Relaxed point defects in AlNaBe2O4 (R-3m)

Each is one defect in a periodic cell, named by the atoms that it adds and removes. Nearby atoms may have rearranged, and its site needn't be the most stable one. Unless it was free, the lattice is the bulk crystal's, which may come from another functional.

One O vacancy (Al16Be32Na16O63), relaxed in r2SCAN:
127
Lattice="11.1283 0 0 -16.6924 9.6374 0 5.5641 3.2125 9.7328" pbc="T T T"
Al 5.564 0.002 0
Al -4.172 2.409 -0.001
Al -1.388 2.413 0.003
Al 1.388 2.413 0.003
Al 4.172 2.409 -0.001
Al -8.345 4.818 0
Al -5.564 4.82 -0.001
Al -2.784 4.818 0
Al -6.96 7.229 0.003
Al -4.168 7.229 0.003
Al -13.909 9.633 0.003
Al -8.348 9.633 0.003
O 1.39 0.803 0.988
O 4.174 0.803 0.987
O 6.955 0.803 0.987
O 9.738 0.803 0.988
O -2.783 3.213 0.987
O 0 3.225 0.98
O 2.783 3.213 0.987
O 5.564 3.212 0.987
O -6.955 5.621 0.987
O -4.173 5.621 0.987
O -1.393 5.621 0.982
O 1.393 5.621 0.982
O -11.128 8.033 0.982
O -8.357 8.025 0.98
O -5.564 8.032 0.988
O -2.771 8.025 0.98
Be 0 3.217 2.605
Be 2.782 3.213 2.612
Be 5.564 3.212 2.613
Be 8.347 3.213 2.612
Be -4.173 5.622 2.612
Be -1.388 5.624 2.611
Be 1.388 5.624 2.611
Be 4.173 5.622 2.612
Be -8.35 8.029 2.605
Be -5.564 8.031 2.613
Be -2.778 8.029 2.605
Be 0 8.028 2.611
Be -12.519 10.44 2.612
Be -9.737 10.44 2.612
Be -6.955 10.44 2.613
Be -4.173 10.44 2.613
O 1.39 2.41 3.175
O 4.173 2.409 3.176
O 6.956 2.409 3.176
O 9.738 2.41 3.175
O -2.781 4.819 3.174
O 0 4.821 3.174
O 2.781 4.819 3.174
O 5.564 4.819 3.176
O -6.956 7.228 3.175
O -4.172 7.228 3.175
O -1.389 7.227 3.174
O 1.389 7.227 3.174
O -11.128 9.636 3.174
O -8.346 9.637 3.175
O -5.564 9.637 3.18
O -2.782 9.637 3.175
Na 5.564 1.606 4.866
Na -1.39 4.016 4.864
Na 1.39 4.016 4.864
Na 4.173 4.016 4.866
Na 6.956 4.016 4.866
Na -5.564 6.428 4.868
Na -2.781 6.425 4.864
Na 0 6.425 4.865
Na 2.781 6.425 4.864
Na -9.738 8.833 4.864
Na -6.953 8.835 4.871
Na -4.175 8.835 4.871
Na -1.391 8.833 4.864
Na -8.344 11.242 4.868
Na -5.564 11.241 4.871
Na -2.784 11.242 4.868
O 2.78 3.211 6.556
O 5.564 3.212 6.557
O 8.348 3.211 6.556
O 11.128 3.213 6.553
O -1.391 5.622 6.556
O 1.391 5.622 6.556
O 4.174 5.625 6.556
O 6.955 5.625 6.556
O -5.564 8.044 6.585
O -2.781 8.031 6.553
O 0 8.031 6.556
O 2.781 8.031 6.553
O -9.735 10.44 6.556
O -6.944 10.434 6.585
O -4.184 10.434 6.585
O -1.394 10.44 6.556
Be 4.172 2.409 7.12
Be 6.956 2.409 7.12
Be 9.741 2.413 7.123
Be 12.515 2.413 7.123
Be 0 4.82 7.119
Be 2.782 4.819 7.121
Be 5.564 4.82 7.12
Be 8.347 4.819 7.121
Be -4.168 7.23 7.123
Be -1.39 7.227 7.119
Be 1.39 7.227 7.119
Be 4.168 7.23 7.123
Be -8.347 9.632 7.123
Be -2.781 9.632 7.123
Be 0 9.637 7.121
Be -5.564 9.637 7.16
O 2.783 4.818 8.746
O 5.564 4.82 8.745
O 8.345 4.818 8.746
O 11.128 4.819 8.744
O -1.39 7.228 8.744
O 1.39 7.228 8.744
O 4.168 7.231 8.742
O 6.96 7.231 8.742
O -2.782 9.632 8.742
O 0 9.639 8.746
O 2.782 9.632 8.742
O -9.736 12.046 8.745
O -6.951 12.05 8.742
O -4.178 12.05 8.742
O -1.392 12.046 8.745
Al 5.564 3.212 9.732
Al 5.564 8.068 9.701
Al -6.923 10.422 9.701
Al -4.205 10.422 9.701
